Relaxed surfaces of Ti7C8V2Sn2 (P-3m1)

Miller indices refer to the conventional cell with roughly a = 3.1 Å, c = 26.9 Å. A slab's termination, or an adsorbate's site, needn't be the most stable one. Unless it was free, the lattice is the bulk crystal's, which may come from another functional.

A (0001) slab (8 C, 2 Sn, 7 Ti and 2 V atoms), relaxed in r2SCAN:
19
Lattice="3.0625 0 0 -1.5312 2.6522 0 0 0 38.7741" pbc="T T F"
Sn 0 0 7.187
Ti 0 1.768 9.712
C 1.531 0.884 10.78
V 0 0 11.998
C 0 1.768 13.14
Ti 1.531 0.884 14.385
C 0 0 15.639
Ti 0 1.768 16.883
C 1.531 0.884 18.138
Ti 0 0 19.387
C 0 1.768 20.636
Ti 1.531 0.884 21.891
C 0 0 23.135
Ti 0 1.768 24.389
C 1.531 0.884 25.634
V 0 0 26.776
C 0 1.768 27.994
Ti 1.531 0.884 29.062
Sn 0 0 31.587

A (01-13) slab (40 C, 10 Sn, 35 Ti and 10 V atoms), relaxed in r2SCAN with the first 57 atoms held:
95
Lattice="3.0625 0 0 -1.5312 28.2177 0 0 0 30.8859" pbc="T T F"
C 0 3.598 11.841
Ti 0 9.797 11.862
C 1.531 18.957 11.934
Ti 1.531 25.319 11.908
Sn 1.531 12.296 12.049
Ti 1.531 5.047 12.337
V 0 20.374 12.439
C 0 26.769 12.403
C 0 6.495 12.832
Ti 0 0 12.898
C 1.531 21.722 12.964
C 1.531 1.449 13.394
V 1.531 7.843 13.358
Ti 0 23.171 13.46
Sn 0 15.921 13.748
Ti 0 2.899 13.889
C 0 9.261 13.862
Ti 1.531 18.42 13.935
C 1.531 24.62 13.956
C 1.531 4.346 14.386
Ti 1.531 10.545 14.406
C 0 19.705 14.479
Ti 0 26.066 14.452
Sn 0 13.044 14.593
Ti 0 5.795 14.881
C 1.531 27.517 14.947
V 1.531 21.122 14.984
Ti 1.531 0.748 15.443
C 1.531 7.243 15.377
C 0 22.47 15.509
C 0 2.197 15.939
V 0 8.591 15.902
Ti 1.531 23.919 16.005
Sn 1.531 16.669 16.292
Ti 1.531 3.647 16.434
C 1.531 10.009 16.407
Ti 0 19.168 16.48
C 0 25.368 16.5
C 0 5.094 16.93
Ti 0 11.293 16.951
C 1.531 20.453 17.023
Ti 1.531 26.814 16.997
Sn 1.531 13.792 17.138
Ti 1.531 6.543 17.426
C 1.531 0.047 17.492
V 0 21.87 17.528
C 0 7.991 17.921
Ti 0 1.496 17.988
C 1.531 23.218 18.054
V 1.531 9.339 18.447
C 1.531 2.945 18.483
Ti 0 24.667 18.549
Sn 0 17.417 18.837
Ti 0 4.395 18.978
C 0 10.756 18.952
Ti 1.531 19.916 19.024
C 1.531 26.115 19.045
V 0 19.098 7.692
Sn 0 14.584 7.932
C 1.531 20.298 7.892
Ti 0 21.793 8.542
Ti 1.531 16.997 8.797
C 1.531 23.18 8.866
C 0 18.258 9.437
Ti 0 24.605 9.461
C 1.531 26.053 9.845
V 1.531 19.653 10.005
Ti 0 27.466 10.441
C 0 21.029 10.465
C 0 0.718 10.834
Sn 1.531 15.072 10.902
Ti 1.531 22.444 10.97
Ti 1.531 2.129 11.431
Ti 0 17.643 11.399
C 0 23.899 11.412
C 1.531 8.655 11.538
C 0 21.058 19.348
C 1.531 5.815 19.474
Ti 1.531 12.07 19.487
Ti 0 27.584 19.455
Ti 0 7.27 19.915
Sn 0 14.642 19.984
C 0 0.778 20.051
Ti 1.531 2.247 20.445
C 1.531 8.684 20.421
V 0 10.061 20.881
C 0 3.66 21.041
Ti 1.531 5.109 21.425
C 1.531 11.456 21.449
C 0 6.534 22.02
Ti 0 12.717 22.089
Ti 1.531 7.921 22.344
C 0 9.416 22.994
Sn 1.531 15.129 22.954
V 1.531 10.616 23.194
